Relaxed surfaces of SeSMg2 (I-42d)

Miller indices refer to the conventional cell with roughly a = 5.8 Å, c = 11.6 Å. A slab's termination, or an adsorbate's site, needn't be the most stable one. Unless it was free, the lattice is the bulk crystal's, which may come from another functional.

A (110) slab (12 Mg, 6 S and 6 Se atoms), relaxed in r2SCAN:
24
Lattice="7.1009 0 0 -2.3532 6.6996 0 0 0 24.7153" pbc="T T F"
Se 1.237 6.678 7.057
S 5.907 3.359 7.176
Mg -0.972 5.672 7.576
Mg 3.802 2.389 7.651
Mg -0.009 2.603 9.14
Mg 2.271 5.855 9.24
Se 7.032 0.051 9.33
S 2.32 3.385 9.288
S 3.498 0.037 11.281
Mg 3.452 2.504 11.304
Se 5.871 3.387 11.299
Mg -1.188 5.955 11.451
Mg 2.362 5.955 13.265
S 7.048 0.037 13.434
Mg -0.098 2.504 13.411
Se 2.32 3.387 13.416
Se 3.481 0.051 15.385
S 5.871 3.385 15.427
Mg -1.279 5.855 15.475
Mg 3.542 2.603 15.575
Mg 0.252 2.389 17.064
Mg 2.579 5.672 17.14
S 2.356 3.359 17.539
Se -2.314 6.678 17.658

A (102) slab (20 Mg, 10 S and 10 Se atoms), relaxed in r2SCAN:
40
Lattice="5.8062 0 0 0 16.4047 0 0 0 22.6534" pbc="T T F"
Se 0.004 12.274 7.02
Se 0.033 16.387 7.033
S 5.805 4.124 7.233
S 5.781 8.215 7.221
Mg 4.645 2.095 7.55
Mg 4.691 6.163 7.628
Mg 4.586 10.206 7.646
Mg 4.54 14.339 7.568
Mg 1.423 12.3 9.146
Mg 1.356 8.273 9.205
Mg 1.352 16.324 9.221
Se 2.818 2.03 9.286
Mg 1.289 4.095 9.279
Se 2.806 6.16 9.304
S 2.804 10.262 9.277
S 2.815 14.338 9.258
Mg 4.27 14.409 11.246
Mg 4.376 2.042 11.327
Mg 4.163 10.244 11.327
Se 5.736 12.289 11.274
S 5.747 16.392 11.277
S 5.747 4.096 11.376
Mg 4.27 6.079 11.407
Se 5.736 8.199 11.38
Se 2.806 14.328 13.349
Se 2.818 2.053 13.368
Mg 1.352 4.164 13.432
S 2.815 6.15 13.395
S 2.804 10.226 13.377
Mg 1.356 12.215 13.448
Mg 1.289 16.393 13.375
Mg 1.423 8.188 13.507
Mg 4.586 10.282 15.007
Mg 4.691 14.325 15.026
Mg 4.645 1.988 15.103
Mg 4.54 6.149 15.085
S 5.781 12.273 15.432
S 5.805 16.364 15.42
Se 0.033 4.101 15.62
Se 0.004 8.214 15.633

A (112) slab (16 Mg, 8 S and 8 Se atoms), relaxed in r2SCAN with the first 12 atoms held:
32
Lattice="7.1009 0 0 0 8.2113 0 0 0 27.7192" pbc="T T F"
S 4.727 0 11.401
S 1.177 2.053 11.401
Se 4.727 4.106 11.401
Se 1.177 6.158 11.401
Mg 1.209 2.118 13.86
Mg 4.76 8.146 13.86
Mg 4.684 4.171 13.967
Mg 1.134 6.093 13.967
Se 2.353 0 14.751
Se 5.904 2.053 14.751
S 2.353 4.106 14.751
S 5.904 6.158 14.751
Mg 2.356 0.018 7.804
Mg 2.333 4.066 7.873
Mg 6.029 6.098 7.867
Se 7.006 0.136 7.969
Se 3.743 2.046 8.015
S 0 4.034 8.064
S 3.59 6.147 8.087
Mg 7.045 0.097 10.541
Mg 0.022 4.007 10.487
Mg 3.523 1.988 10.565
Mg 3.583 6.222 10.6
Mg 2.251 4.047 17.169
Mg 5.998 6.296 17.204
Mg 5.95 1.843 17.279
Mg 2.272 0.077 17.39
S 3.571 2.146 18.119
Se 3.542 6.086 18.196
S 0.015 8.18 18.152
Se 7.001 4.068 18.258
Mg 4.66 4.049 19.054

A (101) slab (24 Mg, 12 S and 12 Se atoms), relaxed in r2SCAN with the first 22 atoms held:
48
Lattice="7.1009 0 0 -2.3532 10.5976 0 0 0 29.893" pbc="T T F"
Mg 0.033 1.576 11.619
Mg 2.407 6.875 11.619
Se 4.727 1.063 12.351
Se 0 6.362 12.351
Mg 3.583 3.268 13
Mg -1.144 8.567 13
Se 1.177 2.654 13.649
Se 3.55 7.953 13.649
Mg -0.043 4.791 14.381
Mg 2.331 10.09 14.381
S 4.727 4.245 14.946
S 0 9.543 14.946
Mg 1.134 0.981 15.595
Mg 3.507 6.28 15.595
S 5.904 0.536 16.244
S 1.177 5.835 16.244
Mg 4.76 2.639 16.81
Mg 0.033 7.938 16.81
Se 2.353 2.127 17.542
Se 4.727 7.426 17.542
Mg 1.209 4.332 18.191
Mg 3.583 9.63 18.191
Se -2.178 10.205 7.215
Mg 3.578 8.318 8.116
Se 3.602 1.467 8.33
Mg 6.11 1.518 8.254
Se 5.391 6.591 8.257
Mg -0.667 8.821 8.861
Mg 2.473 3.341 9.477
S 1.742 8.333 9.638
S 0.065 3.169 9.727
Mg 5.864 5.263 10.327
Mg 3.545 0 10.43
S -1.141 10.078 11.049
S 3.55 4.76 11.087
Se 5.925 3.558 18.893
Se 1.18 8.98 18.948
Mg 4.953 5.883 19.493
Mg 2.064 0.457 19.59
S 2.596 5.233 19.98
Mg 3.807 3.184 20.295
S 4.593 10.357 20.263
Mg 1.318 7.115 20.983
Mg 2.379 10.325 21.348
S -0.955 6.531 21.442
S 3.09 1.388 21.545
Mg 4.783 8.39 21.76
Se 2.546 8.34 22.83
